Relaxed surfaces of Ba3LaPd4 (P21/m)

Miller indices refer to the conventional cell with roughly a = 9.3 Å, b = 4.3 Å, c = 11.6 Å, beta = 90.3°. A slab's termination, or an adsorbate's site, needn't be the most stable one. Unless it was free, the lattice is the bulk crystal's, which may come from another functional.

A (001) slab (6 Ba, 2 La and 8 Pd atoms), relaxed in r2SCAN:
16
Lattice="4.2359 0 0 0 9.4252 0 0 0 24.8551" pbc="T T F"
Ba 1.059 1.276 7.891
Ba 1.059 6.052 7.914
Pd 3.177 3.725 8.892
Pd 3.177 8.343 8.869
Pd 3.177 1.402 10.409
Pd 3.177 5.88 10.681
La 1.059 3.664 11.098
Ba 1.059 8.331 11.197
Ba 3.177 1.255 13.658
La 3.177 5.922 13.757
Pd 1.059 3.706 14.174
Pd 1.059 8.184 14.446
Pd 1.059 1.243 15.986
Pd 1.059 5.862 15.963
Ba 3.177 3.534 16.941
Ba 3.177 8.31 16.964

A (211) slab (24 Ba, 8 La and 32 Pd atoms), relaxed in r2SCAN:
64
Lattice="12.5379 0 0 -2.7413 12.3731 0 0 0 26.153" pbc="T T F"
Ba 4.131 9.848 7.967
Ba 10.246 9.847 7.952
Ba 11.479 3.624 8.051
Pd 11.467 0.472 8.308
Pd 5.719 0.581 8.332
Pd 10.444 6.657 8.288
Pd 4.24 6.346 8.435
La 5.501 3.52 8.579
Ba 1.078 7.185 8.724
Ba 2.432 1.068 8.787
Ba 7.303 7.127 8.767
Pd 1.176 10.51 9.025
Pd 7.135 10.652 9.028
La 8.627 1.034 9.143
Pd 2.567 4.242 9.207
Pd 8.277 4.054 9.3
Pd 8.896 9.102 10.791
Pd 10.186 2.892 11.026
Pd 2.747 8.942 10.959
Pd 4.306 2.992 11.118
La 4.032 6.105 11.258
Ba 10.24 6.136 11.255
Ba 2.682 12.266 11.286
Ba 8.943 12.316 11.28
Ba -0.405 9.791 11.721
Ba 5.851 9.745 11.791
Ba 0.986 3.608 11.935
Pd 2.466 0.737 12.058
Pd 8.583 0.78 12.053
La 7.249 3.617 12.078
Pd 6.955 6.626 12.08
Pd 1.129 6.873 12.058
Pd 8.667 5.5 14.095
Pd 2.842 5.747 14.073
La 2.548 8.757 14.075
Pd 1.214 11.593 14.1
Pd 7.33 11.636 14.095
Ba 8.81 8.765 14.218
Ba 3.945 2.628 14.362
Ba 10.201 2.582 14.432
Ba 0.853 0.057 14.873
Ba 7.114 0.107 14.867
Ba -0.444 6.237 14.898
La 5.764 6.268 14.895
Pd 5.491 9.381 15.035
Pd -0.39 9.481 15.127
Pd 7.05 3.431 15.194
Pd 0.901 3.271 15.362
Pd 7.23 8.131 16.946
Pd 1.52 8.319 16.853
La 1.17 11.339 17.01
Pd 2.661 1.721 17.125
Pd 8.62 1.863 17.128
Ba 2.494 5.246 17.386
Ba 8.719 5.188 17.429
Ba 7.364 11.305 17.366
La 4.295 8.853 17.574
Pd 5.557 6.028 17.718
Pd 4.077 11.792 17.821
Pd -1.67 11.901 17.845
Pd -0.647 5.717 17.865
Ba -1.682 8.749 18.102
Ba -0.449 2.526 18.201
Ba 5.665 2.525 18.186

A (21-1) slab (24 Ba, 8 La and 32 Pd atoms), relaxed in r2SCAN:
64
Lattice="12.5379 0 0 2.9832 12.317 0 0 0 26.1933" pbc="T T F"
Ba 3.279 9.136 7.995
Ba 1.735 3.057 8.093
Ba 9.286 9.156 8.083
Pd 7.813 0.098 8.224
Pd 4.603 12.007 8.239
Pd 3.364 5.957 8.379
La 7.842 3.066 8.479
Pd 8.99 5.842 8.497
Ba 10.892 0.498 8.679
Ba 4.657 0.484 8.777
Ba 12.358 6.686 8.829
Pd 12.266 9.911 9.026
Pd 5.049 3.806 9.114
Pd 10.885 3.846 9.11
La 6.178 6.625 9.171
Pd 6.325 9.756 9.205
Pd 3.123 2.324 10.921
Pd 9.214 2.454 10.903
Pd 4.638 8.442 11.044
Pd 10.457 8.442 11.135
Ba 4.566 11.739 11.222
Ba 10.784 11.72 11.213
La 9.39 5.608 11.321
Ba 3.116 5.562 11.357
Ba 13.79 9.264 11.805
Ba 12.362 3.095 11.876
La 7.576 9.239 11.938
Pd 10.818 0.227 11.972
Ba 6.094 3.063 12.012
Pd 4.68 0.028 12.118
Pd 6.418 6.391 12.051
Pd 12.256 6.407 12.073
Pd 10.72 5.106 14.075
Pd 6.127 11.044 14.12
Pd 11.966 11.06 14.142
Ba 9.306 2.071 14.181
Pd 4.582 4.907 14.222
Ba 3.038 2.039 14.317
La 10.807 8.212 14.255
Ba 4.593 8.186 14.389
Ba 15.267 11.888 14.836
La 8.993 11.842 14.872
Ba 7.6 5.731 14.98
Ba 13.817 5.711 14.972
Pd 7.927 9.009 15.059
Pd 13.745 9.008 15.149
Pd 6.186 2.68 15.29
Pd 12.277 2.81 15.272
Pd 12.059 7.695 16.989
La 12.206 10.826 17.022
Pd 4.515 1.288 17.083
Pd 10.351 1.328 17.079
Pd 6.118 7.54 17.167
Ba 10.743 4.65 17.417
Ba 6.025 10.765 17.364
Ba 4.508 4.635 17.515
La 7.558 2.068 17.715
Pd 9.393 11.609 17.696
Pd 15.019 11.494 17.814
Pd 7.587 5.036 17.969
Pd 13.78 5.444 17.955
Ba 1.127 2.077 18.1
Ba 9.097 8.294 18.111
Ba 2.566 8.315 18.198

A (100) slab (12 Ba, 4 La and 16 Pd atoms), relaxed in r2SCAN:
32
Lattice="4.2359 0 0 0 11.8006 0 0 0 32.3939" pbc="T T F"
Ba 3.177 4.409 7.853
Ba 1.059 10.151 7.965
Pd 1.059 2.163 8.353
Pd 3.177 7.59 8.387
Pd 3.177 9.543 10.341
Ba 3.177 1.261 10.37
La 1.059 7.054 10.384
Pd 1.059 4.052 10.457
Pd 3.177 7.616 12.507
Pd 1.059 2.222 12.648
La 3.177 4.52 12.635
Ba 1.059 10.335 12.664
Pd 1.059 3.933 14.862
Ba 3.177 1.364 15.04
Ba 1.059 7.185 15.018
Pd 3.177 9.619 15.03
Pd 1.059 2.181 17.364
Ba 3.177 4.616 17.376
Ba 1.059 10.436 17.354
Pd 3.177 7.868 17.532
Ba 3.177 1.465 19.73
Pd 3.177 9.579 19.746
La 1.059 7.281 19.759
Pd 1.059 4.185 19.887
Pd 3.177 7.749 21.937
La 3.177 4.747 22.01
Ba 1.059 10.539 22.024
Pd 1.059 2.258 22.053
Pd 1.059 4.21 24.007
Pd 3.177 9.637 24.04
Ba 3.177 1.65 24.429
Ba 1.059 7.392 24.541

A (210) slab (24 Ba, 8 La and 32 Pd atoms), relaxed in r2SCAN with the first 32 atoms held:
64
Lattice="11.8006 0 0 0.1285 12.6724 0 0 0 26.9859" pbc="T T F"
Pd 2.164 0.13 11.128
Ba 10.445 0.18 11.083
Ba 1.467 3.318 11.111
Pd 9.599 3.385 11.05
Pd 2.33 6.456 11.138
Ba 10.462 6.523 11.078
Ba 1.485 9.66 11.105
Pd 9.765 9.71 11.06
Pd 7.885 1.713 12.553
Pd 4.225 4.88 12.555
Ba 4.605 1.587 12.666
La 7.271 4.763 12.659
La 4.658 7.909 12.679
Ba 7.324 11.085 12.672
Pd 7.704 7.793 12.784
Pd 4.044 10.959 12.785
Ba 10.445 3.012 14.233
Pd 9.599 6.217 14.2
Ba 10.462 9.354 14.228
Pd 9.765 12.542 14.21
Pd 2.164 2.962 14.278
Ba 1.467 6.15 14.261
Pd 2.33 9.287 14.288
Ba 1.485 12.492 14.255
Pd 7.885 4.545 15.703
Pd 4.225 7.712 15.705
Ba 7.195 1.245 15.822
Ba 4.605 4.419 15.817
La 7.271 7.595 15.809
La 4.658 10.741 15.83
Pd 3.916 1.118 15.936
Pd 7.704 10.624 15.934
Ba 1.682 7.154 7.838
Ba 10.466 10.369 7.806
Ba 1.444 0.877 7.902
Ba 10.251 4.08 7.856
Pd 10.293 7.255 8.145
Pd 1.823 10.438 8.181
Pd 9.69 0.935 8.277
Pd 2.281 3.967 8.303
Ba 7.359 8.123 9.394
Ba 4.698 11.343 9.381
La 7.255 1.867 9.644
Pd 4.158 2.045 9.55
Pd 8.042 11.621 9.555
Pd 7.606 4.868 9.727
La 4.635 5.002 9.659
Pd 4.142 8.074 9.749
Pd 9.69 2.87 17.248
Pd 2.194 6.021 17.272
Pd 9.597 9.07 17.357
Pd 2.327 12.145 17.444
Ba 10.48 5.966 17.451
Ba 1.429 9.098 17.48
Ba 10.458 12.302 17.543
Ba 1.396 2.796 17.551
Pd 7.713 7.211 18.594
Pd 4.304 10.33 18.63
La 7.221 10.148 18.749
Pd 7.391 0.387 18.827
La 4.538 0.627 18.781
Pd 4.27 3.462 18.781
Ba 7.418 3.729 19.137
Ba 4.559 6.962 19.056

A (011) slab (18 Ba, 6 La and 24 Pd atoms), relaxed in r2SCAN:
48
Lattice="9.4252 0 0 -0.1609 12.5368 0 0 0 26.7258" pbc="T T F"
Ba 7.822 11.015 7.687
Ba 3.099 10.592 7.788
Ba 8.065 5.642 7.912
La 3.559 5.223 8.301
Pd 4.069 7.94 9.058
Pd 8.185 2.878 9.157
Pd 3.522 2.594 9.33
Pd 7.853 8.423 9.402
Pd 1.23 4.254 9.579
Pd 5.661 10.133 9.606
Pd 0.663 10.287 9.593
Pd 5.783 4.292 9.805
Ba 1.045 0.97 10.539
Ba 5.913 0.966 10.614
Ba 1.169 7.287 10.733
La 5.834 7.072 11.083
La 3.46 3.909 11.938
Ba 3.393 10.177 11.852
Ba 8.252 4.011 11.959
Ba 8.012 10.25 12.014
Pd 3.573 0.984 12.944
Pd 8.212 1.001 13.059
Pd 3.57 6.892 13.076
Pd 8.013 7.153 13.151
Pd 1.251 2.522 13.574
Pd 5.695 2.782 13.65
Pd 1.052 8.673 13.667
Pd 5.691 8.69 13.782
Ba 1.092 11.961 14.712
Ba 1.013 5.664 14.767
La 5.804 5.765 14.788
Ba 5.71 12.034 14.874
La 3.431 2.602 15.643
Ba 8.095 2.387 15.993
Ba 3.352 8.708 16.112
Ba 8.219 8.705 16.187
Pd 3.481 5.382 16.921
Pd 8.035 5.42 17.147
Pd 8.44 11.924 17.133
Pd 3.442 12.078 17.12
Pd 1.411 1.252 17.323
Pd 5.742 7.08 17.396
Pd 1.08 6.797 17.568
Pd 5.195 1.734 17.668
La 5.705 4.451 18.425
Ba 1.199 4.032 18.814
Ba 6.004 11.619 18.938
Ba 1.282 11.196 19.039

A (112) slab (24 Ba, 8 La and 32 Pd atoms), relaxed in r2SCAN:
64
Lattice="10.3333 0 0 3.3261 14.1409 0 0 0 29.3245" pbc="T T F"
La 9.503 10.847 8.399
Ba 5.828 6.944 8.56
Pd 8.74 8.154 8.663
Pd 6.741 10.05 8.912
Ba 7.013 2.085 9.19
Ba 3.506 10.432 9.369
Ba 10.327 5.869 9.932
Pd 2.917 7.501 9.966
Pd 9.725 13.191 9.96
Pd 4.161 1.74 10.144
Pd 10.941 9.19 10.134
Ba 6.605 12.834 10.204
Ba 1.031 1.75 11.027
Pd 7.216 5.913 11.274
Pd 8.381 0.49 11.432
La 7.962 8.922 11.378
Ba 4.102 4.668 11.535
Pd 3.442 12.787 11.505
Pd 5.132 7.91 11.59
La 10.971 11.588 12.005
Ba 5.416 0.697 12.774
Pd 11.413 4.72 12.835
Ba 1.932 7.873 12.814
Pd 8.073 11.496 12.999
Pd 5.67 13.73 13.134
Ba 8.395 3.585 13.206
Pd 9.103 6.94 13.241
Ba 4.911 10.617 13.404
La 6.226 6.738 14.195
Pd 5.419 3.757 14.506
Ba 13.017 13.821 14.456
Pd 3.322 5.621 14.665
Pd 12.073 10.65 14.659
Pd 9.976 12.513 14.818
Ba 2.378 2.449 14.868
La 9.17 9.532 15.129
Ba 10.485 5.654 15.921
Pd 6.293 9.33 16.084
Ba 7.001 12.685 16.119
Pd 9.726 2.54 16.19
Pd 7.323 4.774 16.325
Ba 3.131 8.398 16.51
Pd 3.983 11.55 16.49
Ba 6.654 1.433 16.55
La 4.425 4.682 17.32
Pd 10.264 8.36 17.734
Pd 1.621 3.483 17.82
Ba 11.294 11.602 17.789
Pd 3.689 1.639 17.893
La 7.434 7.349 17.946
Pd 8.18 10.357 18.051
Ba 0.706 0.379 18.298
Ba 8.791 3.436 19.12
Pd 7.908 0.389 19.18
Pd 4.455 7.081 19.19
Pd 5.671 3.079 19.364
Pd 2.146 8.769 19.359
Ba 5.069 10.401 19.392
Ba 1.556 5.838 19.956
Ba 5.057 0.045 20.135
Pd 8.655 6.221 20.412
Pd 6.656 8.116 20.661
Ba 9.568 9.326 20.765
La 5.893 5.423 20.926
